Relaxed crystal structures

Sc5In (Cmcm), relaxed in PBEsol:
{"group": "Cmcm", "cell": {"a": 19.378, "b": 11.092, "c": 5.093}, "sites": [["Sc", "4c", 0, 0.1595, 0.25], ["Sc", "4c", 0, 0.6696, 0.25], ["Sc", "8g", 0.1692, 0.1682, 0.25], ["In", "8g", 0.3334, 0.1667, 0.25], ["Sc", "8g", 0.0828, 0.4122, 0.25], ["Sc", "8g", 0.246, 0.4174, 0.25], ["Sc", "8g", 0.4143, 0.4165, 0.25]]}
